Relaxed surfaces of ZrTh3Li8Te12 (P2)

Miller indices refer to the conventional cell with roughly a = 7.5 Å, b = 13.1 Å, c = 7.5 Å, beta = 109.5°. A slab's termination, or an adsorbate's site, needn't be the most stable one. Unless it was free, the lattice is the bulk crystal's, which may come from another functional.

A (001) slab (16 Li, 24 Te, 6 Th and 2 Zr atoms), relaxed in r2SCAN with the first 18 atoms held:
48
Lattice="7.5584 0 0 0 13.1414 0 0 0 29.6776" pbc="T T F"
Te 1.214 0.157 13.083
Te 5.179 2.15 13.052
Te 1.192 4.248 13.056
Te 1.225 8.78 13.104
Te 5.01 10.986 13.127
Te 5.009 6.538 13.159
Li 6.306 0.013 14.839
Li 2.527 2.242 14.839
Li 6.306 4.27 14.839
Li 2.527 6.681 14.839
Li 6.306 8.862 14.839
Li 2.527 10.785 14.839
Te 0.045 6.538 16.519
Te 3.84 0.157 16.595
Te 7.433 2.15 16.625
Te 3.861 4.248 16.622
Te 3.829 8.78 16.573
Te 0.044 10.986 16.55
Li 1.299 13.129 8.563
Li 4.927 2.166 8.663
Li 5.19 6.539 8.651
Te 2.592 6.535 9.473
Te 6.351 8.802 9.507
Te 2.539 10.972 9.509
Te 6.366 0.13 9.565
Te 2.366 2.221 9.554
Te 6.38 4.237 9.577
Th 3.762 4.348 11.342
Li 0.026 6.733 11.272
Th 3.787 8.763 11.271
Th 7.555 11.005 11.311
Li 3.641 13.055 11.311
Zr 7.548 2.2 11.387
Li 1.186 0.128 18.321
Th 1.264 4.268 18.341
Li 5.027 6.329 18.338
Th 1.271 8.732 18.33
Th 5.051 11.106 18.336
Zr 5.043 2.211 18.433
Te 6.274 0.179 20.095
Te 2.664 2.117 20.082
Te 6.279 4.258 20.081
Te 2.491 6.523 20.211
Te 6.371 8.883 20.235
Te 2.572 10.928 20.233
Li 3.82 4.312 21.08
Li 3.835 8.691 21.077
Li 0.023 11.184 21.061

A (001) slab (16 Li, 24 Te, 6 Th and 2 Zr atoms), relaxed in r2SCAN with the first 24 atoms held:
48
Lattice="7.5584 0 0 0 13.1414 0 0 0 27.9976" pbc="T T F"
Li 3.779 0.023 11.324
Zr 0 2.208 11.324
Th 3.779 4.299 11.324
Li 0 6.52 11.324
Th 3.779 8.741 11.324
Th 0 11.074 11.324
Te 1.214 0.157 13.083
Te 5.179 2.15 13.052
Te 1.192 4.248 13.056
Te 1.225 8.78 13.104
Te 5.01 10.986 13.127
Te 5.009 6.538 13.159
Li 6.306 0.013 14.839
Li 2.527 2.242 14.839
Li 6.306 4.27 14.839
Li 2.527 6.681 14.839
Li 6.306 8.862 14.839
Li 2.527 10.785 14.839
Te 0.045 6.538 16.519
Te 3.84 0.157 16.595
Te 7.433 2.15 16.625
Te 3.861 4.248 16.622
Te 3.829 8.78 16.573
Te 0.044 10.986 16.55
Li 1.272 0.003 8.496
Li 1.246 4.375 8.533
Li 1.245 8.714 8.512
Li 4.967 2.194 8.579
Li 5.152 6.529 8.591
Li 5.053 11.08 8.579
Te 2.568 6.55 9.278
Te 6.286 8.823 9.298
Te 2.505 10.928 9.278
Te 6.344 0.116 9.366
Te 2.429 2.177 9.374
Te 6.337 4.305 9.402
Li 1.34 13.086 18.345
Th 1.278 4.299 18.436
Zr 5.06 2.203 18.471
Li 4.972 6.672 18.533
Th 1.271 8.756 18.512
Th 5.057 11.058 18.464
Te 6.158 4.296 20.028
Te 6.348 0.235 20.057
Te 2.715 2.086 20.076
Te 6.252 8.789 20.141
Te 2.499 11.062 20.144
Te 2.511 6.499 20.171

A (10-1) slab (16 Li, 24 Te, 6 Th and 2 Zr atoms), relaxed in r2SCAN with the first 24 atoms held:
48
Lattice="8.657 0 0 0 13.1414 0 0 0 24.9975" pbc="T T F"
Th 0 2.067 11.006
Li 4.329 2.356 11.006
Te 2.16 4.362 10.962
Li 4.329 6.46 11.006
Li 0 6.622 11.006
Te 2.102 8.893 10.964
Te 6.555 8.893 11.049
Zr 0 10.933 11.006
Li 4.329 10.9 11.006
Te 2.136 12.984 10.965
Te 6.521 12.984 11.047
Te 6.497 4.362 11.051
Te 8.643 10.991 13.947
Te 4.388 2.156 14.021
Te 4.414 6.603 14.002
Te 0.024 2.156 14.128
Li 6.535 4.279 14.075
Th 2.206 4.4 14.075
Te 8.656 6.603 14.147
Th 2.206 8.842 14.075
Li 6.535 8.871 14.075
Li 2.206 13.118 14.075
Li 6.535 13.128 14.075
Te 4.426 10.991 14.203
Te 8.474 6.574 7.614
Te 4.226 2.209 7.834
Te 4.311 11.002 7.752
Te 8.576 2.194 7.884
Th 6.334 4.338 8.03
Te 4.212 6.623 7.95
Li 2.135 4.181 8.101
Th 6.399 8.866 8.052
Li 2.268 9.039 8.135
Te 0.018 10.951 8.093
Li 2.421 13.134 8.127
Li 6.223 0.08 8.192
Li 8.571 2.58 16.948
Li 4.507 6.707 16.92
Li 8.152 6.621 16.966
Li 8.617 10.764 16.974
Zr 4.569 10.927 16.963
Th 4.538 2.123 17.069
Te 6.656 13.011 17.133
Te 2.243 4.243 17.175
Te 2.37 9.004 17.164
Te 6.498 4.406 17.32
Te 6.461 8.913 17.37
Te 2.602 12.936 17.676

A (131) slab (32 Li, 48 Te, 12 Th and 4 Zr atoms), relaxed in r2SCAN with the first 48 atoms held:
96
Lattice="12.2746 0 0 -5.9599 18.474 0 0 0 25.1234" pbc="T T F"
Te -0.012 1.39 10.928
Te 6.208 1.428 10.889
Th 6.196 4.512 10.932
Li 3.157 7.607 10.947
Li 6.256 10.679 10.941
Li 3.098 1.505 11.003
Li 9.236 1.511 11.009
Te 3.075 4.588 10.981
Te 9.318 4.562 11.008
Te 0.133 7.668 11.003
Te 6.182 7.663 11.008
Th 9.295 7.693 11.032
Te -3.022 10.812 11.01
Li 0.177 16.879 10.982
Zr 6.315 16.903 11.006
Te 3.375 16.982 11.009
Li 0.059 4.718 11.135
Li 0.118 10.794 11.054
Te 3.259 10.75 11.073
Li -2.921 13.916 11.096
Th 3.217 13.895 11.076
Te 6.329 13.975 11.068
Te -3.02 16.907 11.085
Te 0.104 13.888 11.156
Th 0 1.47 14.011
Li 9.236 4.565 14.026
Li 0.059 7.637 14.02
Te 0.106 16.822 14.006
Te 6.327 16.86 13.968
Te 3.122 1.52 14.086
Te 9.153 1.546 14.06
Te -0.015 4.621 14.087
Te 6.211 4.626 14.082
Th 3.098 4.651 14.111
Te 3.056 7.77 14.089
Li 6.196 7.752 14.133
Te 0.132 10.933 14.147
Li 6.256 13.837 14.061
Te -2.822 13.94 14.087
Zr 0.118 13.861 14.085
Li -2.921 16.943 14.088
Li 3.217 16.937 14.081
Li 6.137 1.676 14.214
Te 9.337 7.708 14.152
Te 6.183 10.846 14.235
Th -2.98 10.853 14.155
Li 3.157 10.874 14.175
Te 3.058 13.865 14.164
Te 3.441 1.366 7.489
Te 9.05 1.446 7.65
Te 0.224 10.577 7.662
Te 0.125 4.451 7.848
Te 3.267 7.625 7.796
Te 6.325 10.818 7.808
Te 6.122 4.287 7.867
Te 9.348 7.661 7.901
Te -2.778 13.792 7.873
Te 3.082 13.815 7.947
Th 0.173 7.453 7.977
Th 3.325 10.738 8.041
Te 0.274 16.955 7.957
Zr 6.301 1.384 8.12
Li -0.399 1.603 8.102
Li 3.069 4.234 8.075
Li 9.381 4.368 8.125
Li -3.042 10.873 8.084
Th -2.806 16.806 8.08
Te 6.353 16.948 8.094
Li 6.31 8.035 8.166
Li 0.09 13.517 8.198
Li 6.615 13.712 8.226
Li 3.205 17.106 8.169
Li 2.971 1.21 16.936
Li -0.278 5.023 16.947
Li -3.268 13.913 16.937
Li 6.218 4.579 16.976
Li 0.205 10.695 16.972
Zr 6.138 11.016 16.983
Te 0.16 13.831 17.011
Li 3.257 13.965 17.016
Th -0.012 16.9 17.007
Li 6.377 16.851 16.981
Te -0.052 1.47 17.148
Th 9.143 1.684 17.09
Li 9.338 7.727 17.094
Th 3.053 7.871 17.137
Te 3.217 4.764 17.215
Te -3.245 10.85 17.248
Te 6.036 1.546 17.264
Te 9.111 4.694 17.276
Te 3.224 10.957 17.289
Te 6.131 13.798 17.28
Te -3.007 16.869 17.284
Te 0.034 7.867 17.377
Te 3.088 17.039 17.433
Te 6.119 8.122 17.537

A (021) slab (24 Li, 36 Te, 9 Th and 3 Zr atoms), relaxed in r2SCAN with the first 30 atoms held:
72
Lattice="7.5584 0 0 2.5492 19.2435 0 0 0 29.9658" pbc="T T F"
Te 5.179 2.73 12.182
Te 6.279 12.43 12.174
Li 3.779 0.016 12.556
Li 5.054 9.587 12.61
Te 5.098 16.454 12.916
Te 3.861 6.771 13.087
Li 2.527 4.098 13.335
Li 3.801 13.754 13.299
Te 1.214 1.392 13.659
Te 2.505 10.939 13.849
Th 2.549 17.832 14.083
Th 1.275 8.07 14.232
Te 8.883 14.965 14.544
Te 7.433 5.341 14.622
Li 7.581 12.265 14.892
Li 6.306 2.576 14.963
Te 7.559 19.088 15.379
Te 6.246 9.3 15.452
Zr 5.054 6.643 15.759
Th 6.328 16.239 15.787
Te 3.84 3.957 16.057
Te 5.098 13.394 16.144
Li 2.527 0.958 16.694
Li 3.801 10.618 16.653
Te 2.674 7.865 16.982
Te 3.774 17.565 16.974
Li 1.275 5.15 17.356
Li 2.549 14.722 17.41
Te 7.602 2.346 17.716
Te 8.915 11.905 17.887
Te 7.412 11.093 8.154
Te 6.253 1.577 8.281
Li 7.055 4.209 8.465
Te 4.928 5.836 8.875
Te 6.184 15.504 8.858
Li 6.165 8.669 9.003
Li 7.216 18.084 9.048
Th 5.155 12.748 9.386
Th 3.873 3.056 9.548
Te 2.357 0.334 9.65
Te 3.793 9.87 9.663
Li 3.937 16.429 10.302
Li 2.873 7.251 10.414
Te 2.503 13.904 10.518
Te 1.181 4.181 10.622
Zr 7.623 1.457 10.883
Th 8.848 11.083 10.893
Te 8.975 18.033 11.22
Te 7.695 8.167 11.324
Li 7.46 15.057 11.431
Li 6.197 5.565 11.662
Te 6.252 6.6 18.445
Li 7.807 9.156 18.415
Li 8.977 18.933 18.531
Te 7.482 16.082 18.701
Th 5.054 3.754 18.973
Th 6.248 13.217 19.133
Te 3.845 0.93 19.374
Li 3.636 7.675 19.629
Te 4.973 10.409 19.588
Li 4.995 17.711 19.57
Te 2.58 4.958 20.266
Zr 2.388 11.614 20.398
Th 1.19 2.095 20.504
Te 3.783 14.217 20.555
Li 7.743 6.105 20.839
Li 9.27 16.012 20.894
Te 1.499 9.015 21.099
Te 2.771 18.561 21.061
Li 6.872 10.488 21.626
Te 6.484 3.747 21.723
Te 7.889 13.002 21.793

A (001) slab (16 Li, 24 Te, 6 Th and 2 Zr atoms), relaxed in r2SCAN with the first 30 atoms held:
48
Lattice="7.5584 0 0 0 13.1414 0 0 0 29.6776" pbc="T T F"
Li 3.779 0.023 11.324
Zr 0 2.208 11.324
Th 3.779 4.299 11.324
Li 0 6.52 11.324
Th 3.779 8.741 11.324
Th 0 11.074 11.324
Te 1.214 0.157 13.083
Te 5.179 2.15 13.052
Te 1.192 4.248 13.056
Te 1.225 8.78 13.104
Te 5.01 10.986 13.127
Te 5.009 6.538 13.159
Li 6.306 0.013 14.839
Li 2.527 2.242 14.839
Li 6.306 4.27 14.839
Li 2.527 6.681 14.839
Li 6.306 8.862 14.839
Li 2.527 10.785 14.839
Te 0.045 6.538 16.519
Te 3.84 0.157 16.595
Te 7.433 2.15 16.625
Te 3.861 4.248 16.622
Te 3.829 8.78 16.573
Te 0.044 10.986 16.55
Li 1.275 0.023 18.353
Zr 5.054 2.208 18.353
Th 1.275 4.299 18.353
Li 5.054 6.52 18.353
Th 1.275 8.741 18.353
Th 5.054 11.074 18.353
Li 1.249 0.01 8.528
Li 1.206 4.457 8.604
Li 5.064 11.044 8.619
Te 6.319 0.168 9.514
Te 2.387 2.185 9.532
Te 2.546 6.556 9.547
Te 6.307 8.855 9.526
Te 2.519 10.983 9.459
Te 6.329 4.206 9.618
Te 6.234 0.143 20.07
Te 2.707 2.173 20.066
Te 6.256 4.227 20.161
Te 6.291 8.783 20.194
Te 2.519 10.948 20.152
Te 2.474 6.515 20.262
Li 0.185 2.087 21.041
Li 7.426 6.507 21.05
Li 3.758 8.772 21.105

A (001) slab (16 Li, 24 Te, 6 Th and 2 Zr atoms), relaxed in r2SCAN with the first 27 atoms held:
48
Lattice="7.5584 0 0 0 13.1414 0 0 0 29.6776" pbc="T T F"
Li 1.249 0.01 7.278
Li 1.206 4.457 7.354
Li 5.064 11.044 7.369
Te 2.519 10.983 8.209
Te 6.319 0.168 8.264
Te 2.387 2.185 8.282
Te 2.546 6.556 8.297
Te 6.307 8.855 8.276
Te 6.329 4.206 8.368
Li 3.779 0.023 10.074
Zr 0 2.208 10.074
Th 3.779 4.299 10.074
Li 0 6.52 10.074
Th 3.779 8.741 10.074
Th 0 11.074 10.074
Te 1.214 0.157 11.833
Te 5.179 2.15 11.802
Te 1.192 4.248 11.806
Te 5.009 6.538 11.909
Te 1.225 8.78 11.854
Te 5.01 10.986 11.877
Li 6.306 0.013 13.589
Li 2.527 2.242 13.589
Li 6.306 4.27 13.589
Li 2.527 6.681 13.589
Li 6.306 8.862 13.589
Li 2.527 10.785 13.589
Te 3.836 0.157 15.349
Te 0.04 6.549 15.269
Te 3.817 8.77 15.33
Te 0.021 10.992 15.296
Te 7.421 2.151 15.37
Te 3.907 4.257 15.374
Th 1.312 4.284 17.043
Li 5.085 6.585 17.03
Li 1.262 0.067 17.139
Th 1.253 8.786 17.095
Th 5.025 11.075 17.119
Zr 5.027 2.162 17.154
Te 6.236 0.127 18.846
Te 2.694 2.17 18.838
Te 6.275 4.224 18.867
Te 2.505 10.96 18.926
Te 2.464 6.524 18.967
Te 6.28 8.793 18.952
Li 0.162 2.11 19.791
Li 7.427 6.496 19.754
Li 3.736 8.757 19.845

A (001) slab with CO added as an adsorbate (1 C, 16 Li, 1 O, 24 Te, 6 Th and 2 Zr atoms), relaxed in r2SCAN with the first 27 atoms held:
50
Lattice="7.5584 0 0 0 13.1414 0 0 0 29.6776" pbc="T T F"
Li 1.249 0.01 7.278
Li 1.206 4.457 7.354
Li 5.064 11.044 7.369
Te 2.519 10.983 8.209
Te 6.319 0.168 8.264
Te 2.387 2.185 8.282
Te 2.546 6.556 8.297
Te 6.307 8.855 8.276
Te 6.329 4.206 8.368
Li 3.779 0.023 10.074
Zr 0 2.208 10.074
Th 3.779 4.299 10.074
Li 0 6.52 10.074
Th 3.779 8.741 10.074
Th 0 11.074 10.074
Te 1.214 0.157 11.833
Te 5.179 2.15 11.802
Te 1.192 4.248 11.806
Te 5.009 6.538 11.909
Te 1.225 8.78 11.854
Te 5.01 10.986 11.877
Li 6.306 0.013 13.589
Li 2.527 2.242 13.589
Li 6.306 4.27 13.589
Li 2.527 6.681 13.589
Li 6.306 8.862 13.589
Li 2.527 10.785 13.589
Te 3.837 0.163 15.349
Te 0.044 6.545 15.274
Te 3.818 8.772 15.33
Te 0.022 10.993 15.297
Te 7.422 2.152 15.373
Te 3.906 4.254 15.37
Th 1.321 4.277 17.048
Li 5.076 6.578 17.016
Li 1.286 0.075 17.14
Th 1.252 8.786 17.094
Th 5.022 11.079 17.115
Zr 5.037 2.165 17.167
Te 6.255 0.129 18.833
Te 2.705 2.174 18.849
Te 6.27 4.237 18.857
Te 2.507 10.96 18.927
Te 2.465 6.525 18.969
Te 6.282 8.8 18.953
Li 7.428 6.503 19.747
Li 3.739 8.756 19.838
Li 0.178 2.126 19.883
C 6.632 2.071 21.741
O 5.861 2.039 22.561

A (001) slab with CO added as an adsorbate (1 C, 16 Li, 1 O, 24 Te, 6 Th and 2 Zr atoms), relaxed in r2SCAN with the first 27 atoms held:
50
Lattice="7.5584 0 0 0 13.1414 0 0 0 29.6776" pbc="T T F"
Li 3.758 8.772 7.323
Li 0.185 2.087 7.386
Li 7.426 6.507 7.377
Te 2.474 6.515 8.166
Te 6.291 8.783 8.234
Te 6.256 4.227 8.266
Te 2.519 10.948 8.275
Te 6.234 0.143 8.357
Te 2.707 2.173 8.362
Li 1.275 0.023 10.074
Zr 5.054 2.208 10.074
Th 1.275 4.299 10.074
Li 5.054 6.52 10.074
Th 1.275 8.741 10.074
Th 5.054 11.074 10.074
Te 3.84 0.157 11.833
Te 7.433 2.15 11.802
Te 3.861 4.248 11.806
Te 0.045 6.538 11.909
Te 3.829 8.78 11.854
Te 0.044 10.986 11.877
Li 6.306 0.013 13.589
Li 2.527 2.242 13.589
Li 6.306 4.27 13.589
Li 2.527 6.681 13.589
Li 6.306 8.862 13.589
Li 2.527 10.785 13.589
Te 5.02 6.559 15.26
Te 1.238 8.77 15.317
Te 4.985 10.987 15.301
Te 1.221 0.164 15.354
Te 5.172 2.141 15.379
Te 1.203 4.241 15.351
Zr 7.535 2.257 17.085
Th 3.793 4.339 17.09
Th 3.789 8.718 17.139
Th 7.549 11.033 17.061
Li 3.707 13.107 17.06
Li 0.06 6.502 17.195
Te 6.338 4.247 18.805
Te 6.325 0.168 18.863
Te 2.398 2.193 18.85
Te 2.543 6.551 18.909
Te 6.312 8.854 18.926
Te 2.501 10.958 18.966
Li 1.247 0.022 19.836
Li 5.063 11.079 19.779
Li 1.234 4.406 19.918
C 0.641 5.301 21.808
O 0.23 5.93 22.646

A (001) slab with CO added as an adsorbate (1 C, 16 Li, 1 O, 24 Te, 6 Th and 2 Zr atoms), relaxed in r2SCAN with the first 27 atoms held:
50
Lattice="7.5584 0 0 0 13.1414 0 0 0 29.6776" pbc="T T F"
Li 1.249 0.01 7.278
Li 1.206 4.457 7.354
Li 5.064 11.044 7.369
Te 2.519 10.983 8.209
Te 6.319 0.168 8.264
Te 2.387 2.185 8.282
Te 2.546 6.556 8.297
Te 6.307 8.855 8.276
Te 6.329 4.206 8.368
Li 3.779 0.023 10.074
Zr 0 2.208 10.074
Th 3.779 4.299 10.074
Li 0 6.52 10.074
Th 3.779 8.741 10.074
Th 0 11.074 10.074
Te 1.214 0.157 11.833
Te 5.179 2.15 11.802
Te 1.192 4.248 11.806
Te 5.009 6.538 11.909
Te 1.225 8.78 11.854
Te 5.01 10.986 11.877
Li 6.306 0.013 13.589
Li 2.527 2.242 13.589
Li 6.306 4.27 13.589
Li 2.527 6.681 13.589
Li 6.306 8.862 13.589
Li 2.527 10.785 13.589
Te 0.039 6.521 15.201
Te 7.417 2.152 15.291
Te 3.893 4.272 15.324
Te 3.855 0.067 15.419
Te 3.837 8.849 15.393
Te 7.486 10.983 15.373
Li 1.336 0.078 17.009
Zr 4.985 2.17 17.043
Th 1.276 4.266 17.002
Li 5.064 6.55 16.982
Th 1.236 8.749 17.027
Th 5.03 11.075 17.449
Te 6.452 0.313 18.734
Te 2.721 2.178 18.799
Te 6.259 4.237 18.812
Te 2.461 6.469 18.914
Te 6.235 8.542 18.894
Te 2.32 10.893 18.998
Li 7.494 6.387 19.812
Li 0.242 2.274 19.889
Li 3.658 8.658 19.859
C 5.163 11.198 20.037
O 5.22 11.232 21.18
